Relaxed structures from a DFT study of interstitial H near the interface of pseudomorphic Al0.25Ga0.75N on GaN(0001)

They can include metastable forms and reference structures, such as a clean host or a free molecule. Learned potentials proposed many of the starting structures, and made any amorphous part.

A periodic cell (Al20Ga140HN160, charge +1), relaxed in HSE06:
321
Lattice="12.7344 0 0 0 11.0283 0 0 0 25.7721" pbc="T T T"
N -0.001 1.84 0.709
N 3.184 1.843 0.666
N 6.368 1.84 0.709
N 9.551 1.837 0.665
N 1.59 4.599 0.71
N 4.778 4.6 0.71
N 7.957 4.595 0.71
N 11.145 4.595 0.71
N 0.007 7.35 0.665
N 6.361 7.35 0.665
N 9.551 7.356 0.709
N 1.599 10.107 0.71
N 4.768 10.107 0.71
N 7.957 10.106 0.709
N 11.144 10.106 0.709
N 3.184 7.354 0.963
Ga 1.594 0.929 1.341
Ga 4.773 0.929 1.341
Ga 7.965 0.921 1.339
Ga 11.136 0.921 1.339
Ga 3.184 3.672 1.347
Ga 9.551 3.669 1.339
Ga 7.96 6.436 1.34
Ga 11.141 6.436 1.34
Ga 0 9.185 1.345
Ga 6.367 9.185 1.345
Ga 6.372 3.672 1.353
Ga 12.729 3.672 1.353
Ga 1.533 6.406 1.404
Ga 4.835 6.406 1.404
Ga 9.551 9.192 1.353
Ga 3.184 9.253 1.417
N 1.593 0.921 3.294
N 4.774 0.921 3.294
N 7.961 0.92 3.293
N 11.141 0.92 3.293
N 0.001 3.676 3.302
N 3.184 3.676 3.299
N 6.366 3.676 3.302
N 9.551 3.675 3.293
N 1.58 6.429 3.335
N 4.787 6.429 3.335
N 7.957 6.436 3.294
N 11.145 6.436 3.294
N 0.002 9.188 3.298
N 3.184 9.203 3.343
N 6.365 9.188 3.298
N 9.551 9.191 3.301
Ga 3.184 1.837 3.943
Ga 6.37 1.837 3.938
Ga 9.551 1.839 3.938
Ga 12.732 1.837 3.938
Ga 7.961 4.596 3.937
Ga 11.141 4.596 3.937
Ga 9.551 7.352 3.937
Ga 7.96 10.111 3.937
Ga 11.142 10.111 3.937
Ga 1.59 4.586 3.957
Ga 4.777 4.586 3.957
Ga 3.184 7.352 3.958
Ga 6.377 7.356 3.959
Ga 12.725 7.356 3.959
Ga 1.583 10.117 3.957
Ga 4.785 10.117 3.957
N 0 1.838 5.89
N 3.184 1.838 5.894
N 6.368 1.838 5.89
N 9.551 1.839 5.89
N 1.592 4.592 5.903
N 4.775 4.592 5.903
N 7.959 4.596 5.89
N 11.143 4.596 5.89
N 3.184 7.352 5.904
N 6.37 7.355 5.904
N 9.551 7.352 5.89
N 12.732 7.355 5.904
N 1.589 10.112 5.903
N 4.779 10.112 5.903
N 7.959 10.11 5.89
N 11.143 10.11 5.89
Ga 1.59 0.922 6.536
Ga 4.777 0.922 6.536
Ga 7.96 0.919 6.529
Ga 11.142 0.919 6.529
Ga 3.184 3.674 6.54
Ga 6.37 3.675 6.535
Ga 9.551 3.677 6.529
Ga 12.731 3.675 6.535
Ga 1.59 6.433 6.538
Ga 4.777 6.433 6.538
Ga 7.962 6.432 6.535
Ga 11.14 6.432 6.535
Ga 3.184 9.193 6.538
Ga 6.371 9.193 6.539
Ga 9.551 9.191 6.53
Ga 12.731 9.193 6.539
N 1.592 0.921 8.488
N 4.776 0.921 8.488
N 7.959 0.919 8.482
N 11.143 0.919 8.482
N -0.001 3.676 8.489
N 3.184 3.676 8.491
N 6.368 3.676 8.489
N 9.551 3.677 8.482
N 1.591 6.433 8.489
N 4.776 6.433 8.489
N 7.96 6.433 8.486
N 11.142 6.433 8.486
N -0.001 9.191 8.489
N 3.184 9.191 8.492
N 6.368 9.191 8.489
N 9.551 9.191 8.486
Ga -0.001 1.837 9.123
Ga 3.184 1.838 9.124
Ga 6.368 1.837 9.123
Ga 9.551 1.839 9.117
Ga 1.592 4.596 9.125
Ga 4.775 4.596 9.125
Ga 7.961 4.596 9.123
Ga 11.14 4.596 9.123
Ga -0.001 7.353 9.122
Ga 3.184 7.351 9.125
Ga 6.368 7.353 9.122
Ga 9.551 7.352 9.123
Ga 1.59 10.111 9.125
Ga 4.777 10.111 9.125
Ga 7.959 10.111 9.123
Ga 11.143 10.111 9.123
N 0 1.836 11.078
N 3.184 1.839 11.076
N 6.367 1.836 11.078
N 9.551 1.839 11.069
N 1.594 4.597 11.08
N 4.773 4.597 11.08
N 7.962 4.597 11.078
N 11.14 4.597 11.078
N 0 7.353 11.075
N 3.184 7.35 11.081
N 6.367 7.353 11.075
N 9.551 7.35 11.078
N 1.59 10.111 11.08
N 4.778 10.111 11.08
N 7.957 10.111 11.078
N 11.145 10.111 11.078
Ga 1.593 0.92 11.714
Ga 4.774 0.92 11.714
Ga 7.962 0.921 11.712
Ga 11.14 0.921 11.712
Ga 0 3.677 11.702
Ga 3.184 3.675 11.715
Ga 6.367 3.677 11.702
Ga 9.551 3.674 11.711
Ga 1.59 6.435 11.715
Ga 4.777 6.435 11.715
Ga 7.957 6.435 11.713
Ga 11.145 6.435 11.713
Ga 0 9.189 11.715
Ga 3.184 9.191 11.704
Ga 6.367 9.189 11.715
Ga 9.551 9.191 11.701
N 9.551 9.191 13.648
N 1.621 0.936 13.675
N 4.746 0.936 13.675
N 7.99 0.937 13.672
N 11.112 0.937 13.672
N 3.184 3.643 13.677
N 9.551 3.641 13.672
N 0 3.677 13.651
N 6.366 3.677 13.651
N 1.563 6.452 13.678
N 4.805 6.452 13.678
N 7.928 6.451 13.675
N 11.173 6.452 13.675
N 0 9.156 13.677
N 3.183 9.19 13.654
N 6.367 9.156 13.677
Ga -0.001 1.84 14.283
Al 3.184 1.838 14.269
Ga 6.369 1.84 14.283
Al 9.551 1.839 14.271
Ga 1.589 4.596 14.287
Ga 4.778 4.596 14.287
Ga 7.959 4.594 14.283
Ga 11.143 4.594 14.283
Al 0 7.352 14.274
Ga 3.184 7.354 14.29
Al 6.367 7.352 14.274
Ga 9.551 7.355 14.283
Ga 1.594 10.109 14.288
Ga 4.773 10.109 14.288
Ga 7.962 10.11 14.283
Ga 11.14 10.11 14.283
N 3.184 1.838 16.165
N 9.551 1.839 16.168
N 6.369 1.873 16.241
N 12.733 1.873 16.241
N 1.56 4.58 16.25
N 4.807 4.58 16.25
N 7.931 4.577 16.241
N 11.171 4.577 16.241
N 0.002 7.351 16.174
N 6.366 7.351 16.174
N 9.551 7.389 16.241
N 1.624 10.092 16.25
N 4.743 10.092 16.25
N 7.991 10.094 16.241
N 11.111 10.093 16.241
N 3.184 7.388 16.255
Ga 1.597 0.927 16.835
Ga 4.77 0.927 16.835
Ga 7.967 0.924 16.84
Ga 11.134 0.924 16.84
Ga 3.184 3.666 16.833
Al 6.372 3.675 16.833
Ga 9.551 3.667 16.841
Al 12.729 3.675 16.833
Ga 1.585 6.438 16.846
Ga 4.782 6.438 16.846
Ga 7.956 6.435 16.836
Ga 11.146 6.435 16.836
Al 3.184 9.19 16.845
Ga 6.371 9.185 16.834
Al 9.551 9.191 16.836
Ga 12.73 9.185 16.834
N 6.374 3.674 18.727
N 12.727 3.674 18.727
N 9.551 9.19 18.732
N 1.622 0.944 18.796
N 4.745 0.944 18.796
N 7.993 0.938 18.801
N 11.108 0.938 18.801
N 3.184 3.633 18.793
N 9.551 3.638 18.802
N 7.931 6.449 18.795
N 11.171 6.449 18.795
N 1.562 6.453 18.824
N 4.805 6.453 18.824
N 3.183 9.187 18.755
N 6.373 9.156 18.793
N 12.728 9.156 18.793
Al 3.184 1.835 19.397
Ga 6.373 1.845 19.398
Al 9.551 1.839 19.401
Ga 12.729 1.845 19.398
Ga 1.582 4.573 19.379
Ga 4.785 4.573 19.379
Ga 7.956 4.591 19.4
Ga 11.146 4.592 19.4
Ga 3.184 7.36 19.406
Al 6.383 7.36 19.382
Ga 9.551 7.361 19.397
Al 12.718 7.36 19.382
Ga 1.582 10.117 19.381
Ga 4.785 10.117 19.381
Ga 7.971 10.108 19.4
Ga 11.131 10.108 19.4
N 3.184 1.836 21.292
N 9.551 1.839 21.294
N 1.553 4.547 21.341
N 4.814 4.547 21.341
N 6.396 7.364 21.272
N 12.706 7.364 21.272
N 1.603 10.11 21.339
N 4.764 10.11 21.339
N 6.375 1.874 21.361
N 12.727 1.874 21.361
N 7.928 4.579 21.363
N 11.174 4.579 21.363
N 9.551 7.393 21.36
N 7.994 10.092 21.362
N 11.107 10.092 21.362
N 3.184 7.389 21.46
Ga 1.496 6.386 21.877
Ga 4.871 6.387 21.877
Al 3.184 9.282 21.889
Ga 1.59 0.937 21.964
Ga 4.777 0.937 21.964
Ga 7.971 0.922 21.966
Ga 11.13 0.922 21.966
Ga 3.184 3.66 21.961
Al 6.38 3.665 21.966
Ga 9.551 3.666 21.966
Al 12.721 3.665 21.966
Ga 7.968 6.437 21.967
Ga 11.133 6.437 21.967
Ga 6.375 9.19 21.961
Al 9.551 9.192 21.967
Ga 12.727 9.19 21.961
Ga 3.184 7.354 23.788
N 3.184 9.24 23.801
N 1.626 0.94 23.924
N 4.741 0.94 23.924
N 7.993 0.939 23.925
N 11.109 0.939 23.924
N 3.184 3.641 23.92
N 9.551 3.638 23.925
N 0.002 3.679 23.861
N 6.365 3.679 23.861
N 1.531 6.438 23.87
N 4.836 6.438 23.87
N 7.923 6.455 23.924
N 11.179 6.456 23.924
N 0.005 9.15 23.92
N 6.362 9.15 23.92
N 9.551 9.191 23.862
Al 3.184 1.838 24.538
Ga 6.37 1.844 24.53
Al 9.551 1.839 24.539
Ga 12.731 1.844 24.53
Ga 1.589 4.585 24.532
Ga 4.778 4.585 24.532
Ga 7.956 4.593 24.53
Ga 11.145 4.593 24.53
Al 6.371 7.359 24.538
Ga 9.551 7.36 24.531
Al 12.73 7.359 24.538
Ga 1.587 10.112 24.531
Ga 4.78 10.112 24.531
Ga 7.965 10.109 24.53
Ga 11.136 10.109 24.53
H 3.184 7.357 25.731

A periodic cell (Al20Ga140HN160, charge +1), relaxed in HSE06:
321
Lattice="12.7344 0 0 0 11.0283 0 0 0 25.7721" pbc="T T T"
N 3.181 1.838 0.664
N 6.365 1.845 0.708
N 9.549 1.838 0.664
N 12.732 1.839 0.709
N 1.588 4.595 0.709
N 4.775 4.601 0.705
N 7.956 4.601 0.705
N 11.142 4.595 0.709
N 3.187 7.351 0.705
N 9.543 7.351 0.705
N 12.732 7.354 0.664
N 1.596 10.105 0.708
N 4.778 10.107 0.705
N 7.953 10.107 0.705
N 11.135 10.105 0.708
N 6.365 7.353 0.928
Ga 1.593 0.92 1.338
Ga 4.766 0.928 1.338
Ga 7.964 0.928 1.338
Ga 11.137 0.92 1.338
Ga 3.177 3.667 1.338
Ga 9.553 3.667 1.338
Ga 1.58 6.436 1.338
Ga 11.15 6.436 1.338
Ga 12.732 9.186 1.338
Ga 6.365 3.68 1.355
Ga 12.732 3.675 1.351
Ga 4.726 6.406 1.401
Ga 8.005 6.406 1.401
Ga 3.183 9.19 1.355
Ga 6.365 9.246 1.401
Ga 9.547 9.19 1.355
N 1.591 0.92 3.292
N 4.771 0.92 3.292
N 7.959 0.92 3.292
N 11.139 0.92 3.292
N 3.182 3.674 3.292
N 6.365 3.678 3.303
N 9.548 3.674 3.292
N 12.732 3.677 3.3
N 1.588 6.436 3.292
N 4.765 6.428 3.333
N 7.965 6.428 3.333
N 11.142 6.436 3.292
N 3.184 9.19 3.303
N 6.365 9.201 3.333
N 9.546 9.19 3.303
N 12.732 9.188 3.292
Ga 3.18 1.838 3.938
Ga 6.365 1.836 3.937
Ga 9.551 1.838 3.938
Ga 12.732 1.838 3.934
Ga 1.59 4.596 3.935
Ga 11.14 4.596 3.935
Ga 12.732 7.353 3.938
Ga 1.588 10.111 3.935
Ga 11.143 10.111 3.935
Ga 4.77 4.586 3.955
Ga 7.96 4.586 3.955
Ga 3.172 7.355 3.954
Ga 6.365 7.353 3.958
Ga 9.558 7.355 3.954
Ga 4.766 10.117 3.955
Ga 7.964 10.117 3.955
N 3.182 1.839 5.891
N 6.365 1.837 5.891
N 9.549 1.839 5.891
N 12.732 1.838 5.887
N 1.591 4.596 5.889
N 4.773 4.592 5.902
N 7.957 4.592 5.902
N 11.14 4.596 5.889
N 3.179 7.354 5.901
N 6.365 7.353 5.904
N 9.552 7.354 5.902
N 12.732 7.352 5.891
N 1.589 10.11 5.889
N 4.771 10.112 5.902
N 7.96 10.112 5.902
N 11.141 10.11 5.889
Ga 1.589 0.919 6.528
Ga 4.773 0.922 6.534
Ga 7.957 0.922 6.534
Ga 11.142 0.919 6.528
Ga 3.179 3.675 6.533
Ga 6.365 3.673 6.538
Ga 9.552 3.675 6.533
Ga 12.732 3.676 6.527
Ga 1.588 6.432 6.533
Ga 4.771 6.433 6.536
Ga 7.959 6.433 6.536
Ga 11.143 6.432 6.533
Ga 3.178 9.193 6.538
Ga 6.365 9.193 6.536
Ga 9.552 9.193 6.538
Ga 12.732 9.191 6.529
N 1.59 0.919 8.482
N 4.774 0.92 8.487
N 7.956 0.92 8.487
N 11.14 0.919 8.482
N 3.181 3.676 8.486
N 6.365 3.676 8.492
N 9.55 3.676 8.486
N 12.732 3.677 8.483
N 1.589 6.433 8.486
N 4.773 6.433 8.488
N 7.957 6.433 8.488
N 11.141 6.433 8.486
N 3.181 9.191 8.491
N 6.365 9.191 8.488
N 9.549 9.191 8.491
N 12.732 9.191 8.483
Ga 3.181 1.838 9.119
Ga 6.365 1.837 9.126
Ga 9.55 1.838 9.119
Ga 12.732 1.837 9.117
Ga 1.59 4.596 9.121
Ga 4.772 4.596 9.124
Ga 7.959 4.596 9.124
Ga 11.14 4.596 9.121
Ga 3.181 7.351 9.123
Ga 6.365 7.353 9.122
Ga 9.549 7.351 9.123
Ga 12.732 7.353 9.119
Ga 1.588 10.111 9.121
Ga 4.774 10.111 9.124
Ga 7.956 10.111 9.124
Ga 11.142 10.111 9.121
N 3.182 1.839 11.073
N 6.365 1.836 11.082
N 9.549 1.839 11.073
N 12.732 1.836 11.073
N 1.593 4.597 11.077
N 4.771 4.598 11.08
N 7.959 4.598 11.08
N 11.138 4.597 11.077
N 3.182 7.35 11.08
N 6.365 7.353 11.075
N 9.548 7.35 11.08
N 12.732 7.352 11.072
N 1.588 10.111 11.078
N 4.776 10.11 11.08
N 7.954 10.111 11.08
N 11.142 10.111 11.078
Ga 1.591 0.921 11.71
Ga 4.771 0.92 11.714
Ga 7.96 0.92 11.714
Ga 11.139 0.921 11.71
Ga 3.182 3.675 11.713
Ga 6.365 3.678 11.704
Ga 9.548 3.675 11.713
Ga 12.732 3.676 11.698
Ga 1.588 6.435 11.713
Ga 4.776 6.435 11.716
Ga 7.954 6.435 11.716
Ga 11.142 6.435 11.713
Ga 3.182 9.19 11.704
Ga 6.365 9.188 11.716
Ga 9.548 9.19 11.704
Ga 12.732 9.189 11.711
N 12.732 3.676 13.646
N 1.619 0.937 13.671
N 4.743 0.935 13.676
N 7.987 0.935 13.676
N 11.111 0.937 13.671
N 3.183 3.643 13.675
N 9.547 3.643 13.675
N 6.365 3.679 13.656
N 1.561 6.452 13.675
N 4.805 6.452 13.679
N 7.925 6.452 13.679
N 11.169 6.452 13.675
N 3.183 9.19 13.655
N 6.365 9.154 13.679
N 9.547 9.19 13.655
N 12.732 9.156 13.671
Al 3.181 1.838 14.269
Ga 6.365 1.84 14.281
Al 9.55 1.838 14.269
Ga 12.732 1.84 14.282
Ga 1.587 4.594 14.281
Ga 4.774 4.597 14.29
Ga 7.956 4.597 14.29
Ga 11.143 4.594 14.281
Ga 3.183 7.353 14.289
Al 6.365 7.353 14.28
Ga 9.547 7.353 14.289
Al 12.732 7.354 14.268
Ga 1.59 10.11 14.281
Ga 4.774 10.107 14.29
Ga 7.956 10.108 14.29
Ga 11.14 10.11 14.282
N 3.18 1.838 16.165
N 9.55 1.838 16.165
N 6.365 1.874 16.239
N 12.732 1.873 16.241
N 1.557 4.577 16.239
N 11.173 4.577 16.239
N 6.365 7.353 16.183
N 12.732 7.354 16.164
N 1.619 10.093 16.24
N 11.111 10.093 16.24
N 4.802 4.583 16.254
N 7.928 4.583 16.254
N 3.185 7.385 16.253
N 9.545 7.385 16.253
N 4.747 10.09 16.254
N 7.983 10.09 16.254
Ga 1.595 0.923 16.838
Ga 4.766 0.928 16.833
Ga 7.964 0.928 16.833
Ga 11.135 0.923 16.838
Ga 3.176 3.667 16.834
Al 6.365 3.675 16.831
Ga 9.554 3.667 16.834
Al 12.732 3.675 16.835
Ga 1.579 6.434 16.833
Ga 11.151 6.435 16.833
Al 3.177 9.193 16.831
Al 9.553 9.193 16.831
Ga 12.732 9.183 16.837
Ga 4.785 6.441 16.858
Ga 7.946 6.441 16.858
Ga 6.365 9.177 16.858
N 6.365 3.669 18.724
N 12.732 3.676 18.731
N 3.173 9.195 18.724
N 9.556 9.195 18.724
N 1.619 0.938 18.798
N 4.739 0.945 18.793
N 7.991 0.946 18.794
N 11.111 0.938 18.798
N 3.173 3.636 18.793
N 9.556 3.636 18.793
N 1.552 6.448 18.793
N 11.178 6.449 18.793
N 4.814 6.457 18.843
N 7.916 6.457 18.843
N 6.365 9.145 18.843
N 12.732 9.152 18.798
Al 3.175 1.838 19.395
Ga 6.365 1.841 19.396
Al 9.555 1.838 19.395
Ga 12.732 1.847 19.4
Ga 1.579 4.591 19.398
Ga 4.775 4.57 19.377
Ga 7.955 4.57 19.377
Ga 11.151 4.591 19.398
Ga 3.161 7.368 19.377
Ga 9.569 7.368 19.377
Al 12.732 7.353 19.394
Ga 1.589 10.11 19.399
Ga 4.748 10.119 19.377
Ga 7.982 10.119 19.377
Ga 11.141 10.11 19.399
Al 6.365 7.353 19.46
N 3.171 1.836 21.288
N 9.56 1.836 21.288
N 4.796 4.539 21.336
N 7.934 4.539 21.336
N 3.147 7.402 21.336
N 9.583 7.402 21.336
N 12.732 7.357 21.287
N 4.713 10.116 21.336
N 8.018 10.116 21.336
N 6.365 1.87 21.359
N 12.732 1.877 21.361
N 1.555 4.579 21.361
N 11.175 4.579 21.361
N 1.617 10.093 21.36
N 11.113 10.092 21.36
N 6.365 7.352 21.469
Ga 4.657 6.366 21.878
Ga 8.073 6.366 21.878
Ga 6.365 9.326 21.878
Ga 1.59 0.921 21.966
Ga 4.752 0.944 21.966
Ga 7.978 0.944 21.966
Ga 11.14 0.921 21.966
Ga 3.162 3.651 21.967
Al 6.365 3.666 21.961
Ga 9.568 3.651 21.967
Al 12.732 3.674 21.967
Ga 1.561 6.436 21.967
Ga 11.169 6.436 21.967
Al 3.169 9.197 21.961
Al 9.561 9.197 21.961
Ga 12.732 9.184 21.966
Al 6.365 7.353 23.644
N 1.624 0.938 23.923
N 4.739 0.938 23.922
N 7.991 0.938 23.922
N 11.106 0.938 23.923
N 3.183 3.638 23.923
N 9.546 3.638 23.923
N 6.365 3.68 23.855
N 12.732 3.677 23.861
N 4.776 6.435 23.853
N 7.954 6.435 23.853
N 1.557 6.455 23.923
N 11.173 6.456 23.923
N 3.185 9.188 23.855
N 6.365 9.188 23.853
N 9.544 9.188 23.855
N 12.732 9.151 23.923
Al 3.179 1.838 24.539
Ga 6.365 1.843 24.528
Al 9.551 1.838 24.539
Ga 12.732 1.843 24.53
Ga 1.584 4.593 24.53
Ga 4.781 4.592 24.526
Ga 7.949 4.592 24.526
Ga 11.146 4.593 24.53
Ga 3.183 7.362 24.527
Ga 9.548 7.362 24.527
Al 12.732 7.354 24.539
Ga 1.593 10.108 24.529
Ga 4.766 10.105 24.526
Ga 7.964 10.105 24.526
Ga 11.137 10.108 24.529
H 6.365 7.353 25.694

A periodic cell (Al20Ga140HN160, net moment 1 μB), relaxed in HSE06:
321
Lattice="12.7344 0 0 0 11.0283 0 0 0 25.7721" pbc="T T T"
N 3.179 1.838 0.665
N 6.361 1.844 0.71
N 9.549 1.842 0.665
N 12.731 1.84 0.709
N 1.586 4.595 0.71
N 4.771 4.592 0.71
N 7.954 4.593 0.708
N 11.144 4.592 0.709
N 6.348 7.344 0.685
N 9.562 7.346 0.725
N -0.001 7.353 0.665
N 3.177 7.356 0.709
N 1.59 10.109 0.709
N 4.768 10.11 0.708
N 7.956 10.127 0.725
N 11.137 10.109 0.708
Ga 1.593 0.921 1.333
Ga 4.766 0.923 1.333
Ga 7.96 0.938 1.34
Ga 11.134 0.923 1.333
Ga 3.178 3.669 1.333
Ga 6.361 3.679 1.346
Ga 9.549 3.673 1.333
Ga 12.732 3.674 1.346
Ga 1.583 6.436 1.333
Ga 4.76 6.428 1.342
Ga 7.952 6.429 1.343
Ga 11.157 6.429 1.34
Ga 3.179 9.191 1.346
Ga 6.357 9.191 1.343
Ga 12.731 9.185 1.333
Ga 9.551 9.194 1.353
N 1.59 0.92 3.29
N 4.769 0.921 3.291
N 7.957 0.925 3.296
N 11.137 0.921 3.291
N 3.179 3.674 3.291
N 6.363 3.678 3.3
N 9.547 3.676 3.291
N 12.731 3.676 3.299
N 1.586 6.435 3.291
N 4.77 6.433 3.297
N 7.953 6.434 3.297
N 11.144 6.433 3.296
N 3.179 9.191 3.299
N 6.362 9.19 3.297
N 9.547 9.191 3.303
N 12.73 9.189 3.291
Ga 3.179 1.838 3.931
Ga 6.362 1.839 3.93
Ga 9.549 1.84 3.934
Ga 12.731 1.837 3.928
Ga 1.589 4.596 3.928
Ga 4.769 4.594 3.931
Ga 7.956 4.595 3.931
Ga 11.139 4.595 3.931
Ga 3.178 7.353 3.931
Ga 6.362 7.352 3.933
Ga 9.549 7.351 3.929
Ga 12.732 7.353 3.934
Ga 1.587 10.111 3.928
Ga 4.77 10.112 3.931
Ga 7.954 10.113 3.929
Ga 11.141 10.111 3.93
N 3.18 1.839 5.887
N 6.363 1.839 5.886
N 9.548 1.839 5.888
N 12.731 1.838 5.885
N 1.588 4.596 5.885
N 4.771 4.596 5.887
N 7.956 4.595 5.887
N 11.139 4.596 5.887
N 3.179 7.353 5.887
N 6.363 7.353 5.888
N 9.547 7.353 5.886
N 12.731 7.353 5.888
N 1.588 10.11 5.885
N 4.771 10.111 5.887
N 7.955 10.111 5.886
N 11.14 10.111 5.886
Ga 1.587 0.92 6.521
Ga 4.771 0.92 6.522
Ga 7.955 0.92 6.522
Ga 11.14 0.92 6.522
Ga 3.179 3.677 6.522
Ga 6.363 3.677 6.523
Ga 9.547 3.677 6.523
Ga 12.731 3.676 6.522
Ga 1.588 6.434 6.523
Ga 4.771 6.434 6.522
Ga 7.956 6.434 6.522
Ga 11.139 6.434 6.522
Ga 3.179 9.191 6.522
Ga 6.363 9.192 6.521
Ga 9.547 9.191 6.521
Ga 12.731 9.192 6.522
N 1.588 0.92 8.477
N 4.772 0.92 8.477
N 7.955 0.92 8.477
N 11.139 0.92 8.477
N 3.179 3.677 8.477
N 6.363 3.677 8.48
N 9.547 3.677 8.478
N 12.731 3.677 8.479
N 1.588 6.434 8.478
N 4.771 6.434 8.477
N 7.955 6.434 8.477
N 11.139 6.434 8.477
N 3.179 9.191 8.48
N 6.363 9.191 8.477
N 9.547 9.191 8.479
N 12.731 9.191 8.477
Ga 3.18 1.839 9.112
Ga 6.363 1.838 9.114
Ga 9.547 1.839 9.112
Ga 12.731 1.838 9.114
Ga 1.589 4.596 9.114
Ga 4.77 4.597 9.114
Ga 7.956 4.597 9.114
Ga 11.138 4.597 9.114
Ga 3.18 7.352 9.114
Ga 6.363 7.353 9.111
Ga 9.547 7.352 9.114
Ga 12.731 7.353 9.112
Ga 1.587 10.111 9.114
Ga 4.773 10.111 9.114
Ga 7.954 10.111 9.114
Ga 11.14 10.111 9.114
N 3.18 1.839 11.065
N 6.364 1.836 11.071
N 9.547 1.839 11.065
N 12.731 1.836 11.07
N 1.591 4.597 11.071
N 4.769 4.598 11.071
N 7.958 4.598 11.071
N 11.137 4.598 11.071
N 3.18 7.351 11.071
N 6.364 7.353 11.065
N 9.547 7.351 11.07
N 12.731 7.353 11.065
N 1.586 10.112 11.071
N 4.774 10.112 11.07
N 7.953 10.112 11.07
N 11.141 10.112 11.07
Ga 1.59 0.921 11.709
Ga 4.77 0.921 11.708
Ga 7.957 0.921 11.708
Ga 11.137 0.921 11.708
Ga 3.18 3.675 11.709
Ga 6.363 3.677 11.697
Ga 9.547 3.675 11.708
Ga 12.731 3.677 11.697
Ga 1.586 6.435 11.708
Ga 4.774 6.435 11.708
Ga 7.953 6.435 11.708
Ga 11.141 6.435 11.708
Ga 3.18 9.191 11.697
Ga 6.364 9.189 11.708
Ga 9.547 9.191 11.697
Ga 12.731 9.189 11.708
N 6.363 3.677 13.645
N 12.731 3.677 13.645
N 3.18 9.191 13.645
N 9.547 9.191 13.645
N 1.618 0.938 13.669
N 4.742 0.937 13.668
N 7.986 0.938 13.668
N 11.109 0.937 13.668
N 3.18 3.643 13.669
N 9.547 3.642 13.668
N 1.558 6.451 13.668
N 4.802 6.452 13.668
N 7.925 6.452 13.669
N 11.169 6.452 13.668
N 6.363 9.157 13.668
N 12.731 9.157 13.668
Al 3.18 1.839 14.271
Ga 6.364 1.841 14.284
Al 9.547 1.839 14.271
Ga 12.731 1.841 14.285
Ga 1.587 4.595 14.286
Ga 4.773 4.595 14.285
Ga 7.954 4.595 14.285
Ga 11.141 4.595 14.285
Ga 3.18 7.355 14.285
Al 6.364 7.353 14.271
Ga 9.547 7.355 14.285
Al 12.731 7.353 14.271
Ga 1.59 10.11 14.285
Ga 4.77 10.109 14.285
Ga 7.957 10.11 14.284
Ga 11.138 10.109 14.285
N 3.18 1.84 16.166
N 9.548 1.839 16.165
N 6.364 1.874 16.24
N 12.731 1.874 16.241
N 1.558 4.579 16.242
N 4.802 4.579 16.241
N 7.925 4.578 16.241
N 11.17 4.579 16.241
N 3.18 7.388 16.241
N 6.364 7.353 16.166
N 9.548 7.388 16.241
N 12.732 7.353 16.166
N 1.619 10.093 16.241
N 4.741 10.093 16.241
N 7.986 10.093 16.241
N 11.109 10.093 16.241
Ga 1.596 0.924 16.845
Ga 4.764 0.925 16.843
Ga 7.963 0.925 16.843
Ga 11.132 0.925 16.844
Ga 3.18 3.669 16.845
Al 6.363 3.677 16.84
Ga 9.548 3.668 16.844
Al 12.731 3.677 16.841
Ga 1.581 6.438 16.845
Ga 4.779 6.438 16.844
Ga 7.948 6.438 16.843
Ga 11.147 6.438 16.844
Al 3.179 9.191 16.84
Ga 6.363 9.183 16.843
Al 9.547 9.191 16.839
Ga 12.731 9.183 16.844
N 6.362 3.676 18.732
N 12.731 3.678 18.733
N 3.179 9.191 18.732
N 9.548 9.192 18.731
N 1.621 0.939 18.802
N 4.739 0.94 18.8
N 7.988 0.94 18.8
N 11.107 0.94 18.8
N 3.18 3.64 18.802
N 9.549 3.639 18.8
N 1.556 6.453 18.802
N 4.804 6.453 18.8
N 7.923 6.452 18.8
N 11.173 6.452 18.8
N 6.363 9.154 18.8
N 12.732 9.153 18.8
Al 3.18 1.84 19.405
Ga 6.364 1.847 19.405
Al 9.548 1.839 19.404
Ga 12.731 1.847 19.406
Ga 1.582 4.593 19.407
Ga 4.779 4.593 19.407
Ga 7.949 4.59 19.402
Ga 11.146 4.592 19.406
Ga 3.181 7.361 19.407
Al 6.363 7.353 19.401
Ga 9.548 7.361 19.402
Al 12.732 7.353 19.405
Ga 1.595 10.107 19.405
Ga 4.763 10.108 19.401
Ga 7.962 10.107 19.402
Ga 11.134 10.107 19.402
N 3.18 1.841 21.295
N 9.548 1.838 21.294
N 6.364 7.353 21.289
N 12.732 7.353 21.295
N 6.364 1.875 21.363
N 12.731 1.878 21.364
N 1.556 4.578 21.365
N 4.805 4.579 21.365
N 7.923 4.571 21.357
N 11.171 4.578 21.364
N 3.182 7.391 21.365
N 9.549 7.39 21.359
N 1.62 10.092 21.363
N 4.735 10.094 21.357
N 7.988 10.092 21.359
N 11.111 10.093 21.358
Ga 1.596 0.925 21.967
Ga 4.763 0.925 21.966
Ga 7.963 0.923 21.967
Ga 11.133 0.924 21.967
Ga 3.18 3.67 21.968
Al 6.364 3.675 21.968
Ga 9.548 3.667 21.966
Al 12.731 3.678 21.969
Ga 1.582 6.439 21.968
Ga 4.782 6.44 21.97
Ga 7.949 6.433 21.954
Ga 11.146 6.439 21.968
Al 3.179 9.192 21.968
Ga 6.359 9.185 21.954
Al 9.551 9.193 21.958
Ga 12.731 9.183 21.967
N 9.563 9.2 23.846
N 1.623 0.941 23.925
N 4.734 0.943 23.924
N 7.99 0.938 23.926
N 11.107 0.941 23.924
N 3.181 3.641 23.926
N 9.55 3.633 23.924
N 6.362 3.672 23.862
N 12.732 3.679 23.863
N 7.923 6.428 23.903
N 1.556 6.455 23.926
N 4.814 6.458 23.928
N 11.173 6.454 23.926
N 3.176 9.192 23.862
N 6.342 9.165 23.903
N 12.733 9.152 23.924
Al 3.179 1.842 24.536
Ga 6.363 1.841 24.527
Al 9.548 1.836 24.536
Ga 12.732 1.846 24.527
Ga 1.585 4.595 24.527
Ga 4.779 4.597 24.527
Ga 7.952 4.583 24.524
Ga 11.143 4.594 24.527
Ga 3.184 7.359 24.527
Al 6.381 7.363 24.536
Ga 9.541 7.36 24.521
Al 12.732 7.354 24.536
Ga 1.592 10.108 24.527
Ga 4.76 10.113 24.524
Ga 7.959 10.101 24.521
Ga 11.139 10.11 24.524
H 7.923 8.254 25.421
